Relaxed structures from a DFT study of P on Se's site in free-standing monolayer SnSe (puckered)

They can include metastable forms and reference structures, such as a clean host or a free molecule. Learned potentials proposed many of the starting structures, and made any amorphous part.

A slab (PSe49Sn50, charge +1), relaxed in HSE06:
100
Lattice="20.9809 0 0 0 22.5508 0 0 0 19" pbc="T T F"
Sn 20.969 22.311 7.644
Sn 16.783 0.007 7.989
Sn 0.004 17.967 8.014
Sn 12.592 0.035 8.074
Sn 4.195 0.073 8.105
Sn 8.406 0.051 8.105
Sn 12.615 4.526 8.11
Sn 16.707 4.646 8.053
Sn 20.878 4.645 8.138
Sn 16.765 9.081 8.145
Sn 0.003 13.533 8.136
Sn 16.771 13.559 8.135
Sn 4.203 18.032 8.08
Sn 16.767 18.014 8.08
Sn 8.389 18.061 8.109
Sn 12.575 18.066 8.101
Se 2.145 20.65 8.112
Se 18.814 2.84 8.155
Sn 8.475 4.585 8.174
Sn 4.142 9.076 8.206
Sn 8.459 9.081 8.222
Sn 12.6 9.108 8.173
Sn 20.958 9.102 8.18
Sn 4.203 13.542 8.157
Sn 12.548 13.527 8.159
Sn 8.347 13.56 8.17
Se 18.867 20.591 8.16
Se 14.705 20.704 8.237
Se 10.52 2.66 8.33
Se 14.696 2.655 8.257
Sn 4.384 4.789 8.295
Se 14.651 11.684 8.348
Se 2.123 16.141 8.296
Se 18.866 16.135 8.272
Se 6.292 16.18 8.347
Se 10.484 16.203 8.335
Se 14.65 16.159 8.33
Se 10.473 20.718 8.287
Se 6.266 20.757 8.305
Se 6.318 2.786 8.358
Se 6.164 7.018 8.371
Se 2.077 7.237 8.412
Se 10.497 7.212 8.375
Se 14.66 7.238 8.363
Se 18.875 7.191 8.355
Se 10.4 11.614 8.356
Se 2.108 11.653 8.371
Se 6.299 11.676 8.405
Se 18.868 11.691 8.362
Se 1.555 2.326 8.724
P 0.276 0.886 10.034
Se 16.897 0.399 10.634
Se 12.635 0.381 10.745
Se 16.747 4.927 10.739
Se 0.008 18.405 10.667
Se 4.131 18.516 10.745
Se 4.256 0.401 10.797
Se 8.404 0.431 10.775
Sn 19.045 2.339 10.782
Se 12.611 4.897 10.781
Se 20.915 4.954 10.812
Se 16.766 9.449 10.812
Se 0.001 13.938 10.798
Se 4.197 13.933 10.822
Se 12.528 13.902 10.821
Se 8.385 13.977 10.838
Se 16.759 13.952 10.803
Se 8.384 18.462 10.768
Se 12.618 18.505 10.758
Se 16.829 18.465 10.753
Sn 18.899 20.287 10.827
Sn 2.048 20.365 10.791
Sn 14.791 2.244 10.918
Se 4.129 4.891 10.948
Se 8.425 4.922 10.855
Se 8.33 9.345 10.874
Se 4.19 9.426 10.876
Se 20.951 9.449 10.851
Se 12.565 9.461 10.851
Sn 14.715 20.387 10.917
Sn 6.373 2.33 11.014
Sn 10.556 2.267 10.994
Sn 10.55 6.786 11.044
Sn 14.693 6.788 11.026
Sn 18.826 6.812 11.032
Sn 2.08 11.315 11.048
Sn 10.461 11.278 11.037
Sn 14.681 11.327 11.026
Sn 18.858 11.323 11.036
Sn 2.097 15.815 10.978
Sn 6.284 15.825 11.019
Sn 10.465 15.844 11.008
Sn 14.643 15.783 10.995
Sn 18.886 15.819 10.957
Sn 6.295 20.332 10.975
Sn 10.506 20.346 10.96
Sn 2.042 6.82 11.073
Sn 6.312 6.773 11.076
Sn 6.27 11.293 11.071
Sn 2.242 2.149 11.356

A slab (PSe49Sn50, net moment 1 μB), relaxed in HSE06:
100
Lattice="20.9809 0 0 0 22.5508 0 0 0 19" pbc="T T F"
Sn 0.004 0.048 8.023
Sn 4.201 0.006 8.001
Sn 16.785 0.009 8.005
Sn 0 4.516 8.043
Sn 0.002 18.059 8.019
Sn 8.395 0.032 8.058
Sn 12.591 0.032 8.061
Se 2.092 2.646 8.147
Sn 4.166 4.533 8.081
Sn 16.819 4.531 8.09
Sn 8.384 4.556 8.103
Sn 12.603 4.555 8.106
Sn 0.001 9.065 8.126
Sn 4.197 9.07 8.138
Sn 16.787 9.069 8.143
Sn 0.001 13.574 8.124
Sn 4.207 13.569 8.13
Sn 16.778 13.571 8.134
Sn 4.188 18.091 8.083
Sn 8.394 18.062 8.095
Sn 12.592 18.065 8.098
Sn 16.797 18.094 8.091
Se 2.129 20.665 8.067
Se 18.858 20.664 8.064
Se 18.891 2.645 8.162
Se 6.285 2.668 8.215
Se 10.493 2.683 8.239
Se 14.7 2.666 8.222
Sn 8.395 9.064 8.166
Sn 12.591 9.064 8.168
Sn 8.395 13.586 8.173
Sn 12.59 13.585 8.176
Se 2.104 16.181 8.241
Se 18.88 16.183 8.244
Se 6.311 20.689 8.206
Se 10.492 20.708 8.247
Se 14.675 20.69 8.211
Se 2.102 7.192 8.272
Se 6.299 7.186 8.287
Se 10.493 7.167 8.306
Se 14.686 7.186 8.292
Se 18.881 7.191 8.275
Se 2.105 11.69 8.295
Se 6.31 11.685 8.319
Se 10.494 11.693 8.33
Se 14.677 11.685 8.323
Se 18.877 11.691 8.298
Se 6.308 16.183 8.261
Se 10.494 16.178 8.285
Se 14.679 16.187 8.268
P 0.009 0.237 10.62
Se 16.825 0.349 10.692
Se 4.158 0.352 10.688
Se 8.379 0.42 10.725
Se 12.604 0.419 10.728
Se 0.003 4.875 10.725
Se 0.005 18.495 10.676
Se 4.174 18.47 10.739
Se 16.815 18.477 10.747
Sn 2.005 20.47 10.741
Sn 18.984 20.471 10.735
Sn 1.947 2.083 10.811
Sn 19.046 2.073 10.823
Se 4.179 4.888 10.752
Se 8.373 4.89 10.779
Se 12.609 4.89 10.781
Se 16.804 4.891 10.76
Se 0.002 9.439 10.791
Se 4.196 9.431 10.804
Se 8.396 9.427 10.83
Se 12.587 9.428 10.833
Se 16.79 9.431 10.809
Se 0.002 13.96 10.782
Se 4.19 13.969 10.789
Se 8.386 13.967 10.832
Se 12.6 13.967 10.835
Se 16.795 13.972 10.794
Se 8.39 18.457 10.761
Se 12.593 18.459 10.763
Sn 6.254 2.274 10.871
Sn 10.492 2.291 10.901
Sn 14.731 2.27 10.878
Sn 2.081 6.749 10.934
Sn 6.254 6.765 10.95
Sn 18.905 6.75 10.937
Sn 2.099 15.856 10.917
Sn 6.275 15.871 10.935
Sn 14.709 15.87 10.941
Sn 18.887 15.857 10.919
Sn 6.258 20.326 10.879
Sn 10.491 20.34 10.912
Sn 14.726 20.33 10.884
Sn 10.492 6.762 10.965
Sn 14.729 6.765 10.955
Sn 2.097 11.315 10.966
Sn 6.295 11.305 10.989
Sn 10.492 11.313 10.999
Sn 14.689 11.305 10.993
Sn 18.889 11.314 10.969
Sn 10.492 15.84 10.963

A slab (PSe49Sn50, net moment 1 μB), relaxed in HSE06:
100
Lattice="20.9809 0 0 0 22.5508 0 0 0 19" pbc="T T F"
Sn 4.198 0.013 8.001
Sn 16.783 0.012 8.001
Sn 0 0.051 8.011
Sn 0 4.525 8.041
Sn 0 18.062 8.016
Sn 8.392 0.037 8.061
Sn 12.589 0.037 8.061
Sn 4.163 4.537 8.086
Sn 16.817 4.538 8.086
Sn 8.381 4.558 8.104
Sn 12.6 4.558 8.105
Sn 0 9.07 8.13
Sn 4.196 9.074 8.141
Sn 16.785 9.074 8.142
Sn 0 13.578 8.125
Sn 4.205 13.574 8.132
Sn 16.776 13.574 8.133
Sn 4.186 18.096 8.085
Sn 8.392 18.069 8.097
Sn 12.589 18.069 8.097
Sn 16.795 18.097 8.086
Se 2.126 20.669 8.057
Se 18.855 20.668 8.057
Se 2.09 2.653 8.156
Se 6.282 2.67 8.218
Se 10.49 2.686 8.24
Se 14.699 2.671 8.218
Se 18.891 2.653 8.156
Sn 8.393 9.068 8.167
Sn 12.588 9.068 8.167
Sn 8.393 13.591 8.173
Sn 12.588 13.591 8.174
Se 2.102 16.186 8.241
Se 18.879 16.186 8.242
Se 6.308 20.695 8.209
Se 10.49 20.713 8.248
Se 14.673 20.695 8.21
Se 2.102 7.197 8.274
Se 6.297 7.191 8.29
Se 10.491 7.172 8.307
Se 14.684 7.191 8.291
Se 18.879 7.197 8.274
Se 2.104 11.695 8.298
Se 6.307 11.691 8.321
Se 10.491 11.699 8.33
Se 14.674 11.691 8.323
Se 18.876 11.695 8.299
Se 6.305 16.19 8.264
Se 10.491 16.184 8.286
Se 14.677 16.19 8.264
P 0 0.242 10.606
Se 4.155 0.355 10.688
Se 8.377 0.424 10.728
Se 12.603 0.424 10.728
Se 16.826 0.355 10.688
Se 0 4.884 10.724
Se 0 18.501 10.673
Se 4.167 18.48 10.74
Se 16.814 18.48 10.742
Sn 2 20.476 10.729
Sn 18.981 20.478 10.729
Sn 1.939 2.084 10.818
Sn 19.041 2.084 10.818
Se 4.179 4.895 10.756
Se 8.372 4.894 10.779
Se 12.609 4.894 10.779
Se 16.802 4.895 10.756
Se 0 9.443 10.795
Se 4.194 9.436 10.807
Se 8.395 9.433 10.831
Se 12.585 9.433 10.831
Se 16.787 9.436 10.808
Se 0 13.965 10.783
Se 4.188 13.976 10.791
Se 8.383 13.973 10.832
Se 12.599 13.973 10.833
Se 16.793 13.976 10.793
Se 8.388 18.464 10.762
Se 12.593 18.463 10.762
Sn 6.249 2.275 10.874
Sn 10.49 2.294 10.903
Sn 14.732 2.275 10.874
Sn 2.08 6.755 10.936
Sn 18.901 6.755 10.936
Sn 2.097 15.861 10.917
Sn 6.274 15.877 10.937
Sn 14.707 15.877 10.937
Sn 18.884 15.861 10.918
Sn 6.257 20.333 10.882
Sn 10.49 20.345 10.913
Sn 14.724 20.332 10.883
Sn 6.254 6.77 10.954
Sn 10.49 6.764 10.966
Sn 14.727 6.77 10.954
Sn 2.096 11.319 10.969
Sn 6.295 11.31 10.991
Sn 10.49 11.32 10.999
Sn 14.686 11.309 10.992
Sn 18.886 11.318 10.97
Sn 10.49 15.845 10.963

A slab (PSe49Sn50, charge +1), relaxed in rev-vdW-DF2:
100
Lattice="21.3365 0 0 0 21.9672 0 0 0 19" pbc="T T F"
Sn 20.993 0.285 7.605
Sn 16.937 0.106 8.051
Se 19.285 2.482 8.126
Sn 0.075 4.516 8.086
Sn 16.923 4.571 8.132
Sn 17.066 17.681 8.148
Se 19.133 20.161 8.072
Sn 8.514 0.086 8.232
Sn 12.748 0.082 8.167
Sn 4.324 0.163 8.226
Se 2.172 2.555 8.217
Sn 4.253 4.491 8.151
Sn 8.506 4.481 8.195
Sn 12.715 4.512 8.167
Sn -0.001 8.89 8.155
Sn 4.275 8.876 8.184
Sn 8.491 8.894 8.203
Sn 12.743 8.903 8.211
Sn 17.108 8.883 8.153
Sn 8.56 13.235 8.221
Sn 0.002 13.267 8.2
Sn 4.251 13.264 8.217
Sn 12.853 13.296 8.193
Sn 17.066 13.28 8.167
Sn 0.017 17.662 8.204
Sn 8.557 17.688 8.223
Sn 12.789 17.655 8.188
Se 6.401 2.518 8.346
Se 10.645 2.544 8.332
Se 14.877 2.597 8.253
Se 15.022 6.846 8.294
Se 2.152 6.937 8.277
Se 6.415 6.945 8.343
Se 10.654 6.972 8.312
Se 19.212 6.953 8.264
Se 2.145 11.327 8.33
Se 6.417 11.347 8.331
Se 10.75 11.272 8.315
Se 19.213 11.328 8.299
Se 14.946 11.353 8.305
Se 6.393 15.724 8.343
Se 10.649 15.739 8.337
Se 14.952 15.721 8.305
Se 19.253 15.752 8.313
Sn 4.304 17.625 8.343
Se 10.659 20.096 8.335
Se 14.907 20.11 8.271
Se 2.16 15.722 8.379
Se 6.383 20.127 8.397
Se 1.986 20.348 8.709
P 0.556 21.707 10.042
Se 17.028 0.415 10.765
Sn 19.074 2.375 10.825
Se 0.006 4.751 10.796
Se 17.175 18.018 10.837
Sn 19.42 20.07 10.787
Se 8.534 0.345 10.946
Se 12.79 0.347 10.874
Se 4.267 0.378 10.933
Sn 1.955 1.955 10.872
Se 17.239 4.552 10.861
Se 4.252 4.701 10.867
Se 8.521 4.741 10.902
Se 12.784 4.788 10.888
Se -0.001 9.114 10.876
Se 4.27 9.124 10.9
Se 12.892 9.054 10.926
Se 17.074 9.14 10.864
Se 8.555 9.158 10.924
Se 4.278 13.516 10.943
Se 8.599 13.474 10.924
Se 17.083 13.534 10.88
Se 21.331 13.515 10.916
Se 12.844 13.564 10.905
Se 8.545 17.929 10.942
Se 12.833 17.92 10.903
Se 21.322 17.926 10.932
Sn 14.876 2.307 10.974
Sn 2.127 6.651 10.996
Sn 10.609 6.694 11.035
Sn 14.834 6.743 11
Sn 19.271 6.658 10.978
Sn 2.115 11.046 11.042
Sn 10.642 11.084 11.032
Sn 14.988 11.078 11.023
Sn 19.201 11.065 11.018
Sn 14.972 15.519 11.024
Sn 19.18 15.474 11.034
Se 4.34 17.832 11.048
Sn 14.988 19.847 10.994
Sn 6.375 2.328 11.077
Sn 10.643 2.275 11.051
Sn 6.327 6.64 11.057
Sn 6.384 11.059 11.052
Sn 2.129 15.408 11.092
Sn 6.409 15.436 11.072
Sn 10.719 15.464 11.052
Sn 6.447 19.847 11.108
Sn 10.689 19.867 11.056
Sn 2.136 19.694 11.395

A slab (PSe49Sn50, net moment 1 μB), relaxed in rev-vdW-DF2:
100
Lattice="21.3365 0 0 0 21.9672 0 0 0 19" pbc="T T F"
Sn 4.257 0.067 8.035
Sn 17.08 0.067 8.037
Sn 0 17.645 8.047
Sn 0 0.088 8.07
Sn 8.531 0.087 8.074
Sn 12.805 0.087 8.075
Se 2.13 2.529 8.097
Se 19.207 2.528 8.096
Sn 0 4.458 8.064
Sn 4.239 4.467 8.103
Sn 8.526 4.488 8.114
Sn 12.81 4.487 8.114
Sn 17.097 4.467 8.105
Sn 0 8.875 8.142
Sn 0 13.272 8.142
Sn 4.274 13.267 8.139
Sn 17.062 13.267 8.139
Sn 4.255 17.67 8.101
Sn 8.53 17.651 8.104
Sn 12.806 17.652 8.104
Sn 17.082 17.67 8.102
Se 2.157 20.077 8.053
Se 6.407 20.104 8.15
Se 14.93 20.104 8.15
Se 19.18 20.076 8.054
Se 6.394 2.536 8.159
Se 10.668 2.546 8.174
Se 14.943 2.535 8.161
Se 2.137 6.936 8.205
Se 6.404 6.935 8.218
Se 10.668 6.918 8.226
Se 14.933 6.935 8.218
Se 19.199 6.936 8.205
Sn 4.269 8.88 8.151
Sn 8.534 8.881 8.163
Sn 12.803 8.881 8.164
Sn 17.068 8.879 8.151
Se 2.137 11.323 8.225
Se 6.409 11.317 8.24
Se 10.668 11.32 8.244
Se 14.927 11.316 8.24
Se 19.2 11.322 8.225
Sn 8.535 13.277 8.164
Sn 12.802 13.277 8.163
Se 2.135 15.7 8.184
Se 6.412 15.706 8.196
Se 10.668 15.711 8.209
Se 14.924 15.706 8.196
Se 19.201 15.7 8.183
Se 10.668 20.116 8.173
P 0.002 0.22 10.705
Se 4.234 0.306 10.763
Se 8.524 0.343 10.791
Se 12.812 0.343 10.792
Se 17.103 0.306 10.765
Sn 1.972 2.098 10.818
Sn 19.364 2.098 10.817
Se 0 4.699 10.793
Se 4.259 4.712 10.818
Se 8.52 4.712 10.833
Se 12.816 4.712 10.833
Se 17.078 4.711 10.819
Se 0 13.532 10.848
Se 4.261 13.537 10.846
Se 17.075 13.537 10.846
Se 0 17.931 10.757
Se 4.254 17.918 10.805
Se 8.531 17.924 10.819
Se 12.806 17.924 10.819
Se 17.082 17.918 10.806
Sn 2.02 19.986 10.776
Sn 19.319 19.985 10.777
Sn 6.365 2.275 10.864
Sn 10.668 2.279 10.884
Sn 14.972 2.275 10.868
Sn 2.125 6.629 10.919
Sn 6.363 6.648 10.934
Sn 14.974 6.648 10.935
Sn 19.212 6.629 10.919
Sn 10.668 6.656 10.936
Se 0 9.129 10.851
Se 4.265 9.125 10.861
Se 8.538 9.125 10.872
Se 12.798 9.125 10.872
Se 17.072 9.125 10.861
Sn 2.129 11.071 10.946
Sn 19.207 11.071 10.946
Se 8.53 13.534 10.868
Se 12.806 13.534 10.868
Sn 2.138 15.491 10.906
Sn 6.374 15.511 10.917
Sn 10.668 15.465 10.929
Sn 14.963 15.511 10.917
Sn 19.198 15.491 10.905
Sn 6.364 19.848 10.866
Sn 14.973 19.849 10.866
Sn 10.669 19.872 10.883
Sn 6.406 11.065 10.961
Sn 10.668 11.08 10.965
Sn 14.931 11.065 10.961

A slab (PSe49Sn50, charge -1), relaxed in rev-vdW-DF2:
100
Lattice="21.3365 0 0 0 21.9672 0 0 0 19" pbc="T T F"
Sn 0 0.086 8.101
Sn 4.262 0.058 8.074
Sn 8.532 0.08 8.105
Sn 12.804 0.08 8.105
Sn 17.075 0.058 8.073
Sn 0.001 4.437 8.092
Sn 4.239 4.451 8.122
Sn 8.526 4.475 8.119
Sn 12.811 4.475 8.119
Sn 17.098 4.451 8.121
Sn 0 8.855 8.119
Sn 4.269 8.861 8.121
Sn 8.536 8.873 8.124
Sn 12.801 8.873 8.124
Sn 17.068 8.861 8.121
Sn 0 13.265 8.11
Sn 4.269 13.262 8.107
Sn 8.53 13.268 8.116
Sn 12.807 13.268 8.117
Sn 17.068 13.262 8.108
Sn 8.529 17.639 8.097
Sn 12.808 17.639 8.098
Sn 0 17.655 8.066
Sn 4.25 17.678 8.11
Sn 17.087 17.677 8.111
Se 2.162 20.079 8.112
Se 19.175 20.079 8.112
Se 2.132 2.523 8.168
Se 6.398 2.536 8.2
Se 10.668 2.545 8.207
Se 14.939 2.536 8.199
Se 19.205 2.523 8.167
Se 2.132 6.927 8.215
Se 6.405 6.937 8.221
Se 10.668 6.928 8.224
Se 14.932 6.937 8.221
Se 19.205 6.927 8.214
Se 2.133 11.326 8.208
Se 6.39 11.32 8.214
Se 10.669 11.326 8.211
Se 14.947 11.32 8.215
Se 19.204 11.326 8.209
Se 2.127 15.715 8.184
Se 6.41 15.708 8.189
Se 10.669 15.702 8.196
Se 14.927 15.708 8.19
Se 19.209 15.715 8.184
Se 6.413 20.101 8.185
Se 10.669 20.118 8.194
Se 14.924 20.101 8.185
P 0.001 0.214 10.719
Se 4.258 0.302 10.787
Se 8.53 0.343 10.813
Se 12.807 0.344 10.813
Se 17.079 0.303 10.787
Se 0 4.695 10.812
Se 4.271 4.725 10.828
Se 8.529 4.726 10.83
Se 12.808 4.725 10.829
Se 17.067 4.724 10.827
Se 0 9.132 10.827
Se 4.262 9.127 10.831
Se 8.537 9.14 10.83
Se 12.799 9.139 10.83
Se 17.075 9.127 10.831
Se 0 13.533 10.817
Se 4.257 13.539 10.814
Se 8.528 13.526 10.82
Se 12.809 13.526 10.821
Se 17.08 13.539 10.815
Se 0 17.933 10.773
Se 4.265 17.907 10.809
Se 8.539 17.912 10.805
Se 12.798 17.912 10.805
Se 17.072 17.908 10.81
Sn 2.008 19.981 10.837
Sn 19.328 19.98 10.838
Sn 1.965 2.083 10.891
Sn 19.372 2.083 10.89
Sn 6.365 2.26 10.906
Sn 10.668 2.269 10.918
Sn 14.972 2.261 10.905
Sn 2.13 6.622 10.924
Sn 19.207 6.622 10.923
Sn 6.371 6.653 10.934
Sn 10.668 6.658 10.931
Sn 14.966 6.653 10.933
Sn 2.128 11.065 10.919
Sn 6.406 11.063 10.925
Sn 10.668 11.09 10.924
Sn 14.931 11.063 10.926
Sn 19.209 11.065 10.92
Sn 10.668 15.449 10.912
Sn 2.139 15.484 10.898
Sn 6.37 15.505 10.905
Sn 14.966 15.504 10.906
Sn 19.198 15.483 10.898
Sn 6.361 19.829 10.902
Sn 10.668 19.849 10.903
Sn 14.975 19.829 10.902
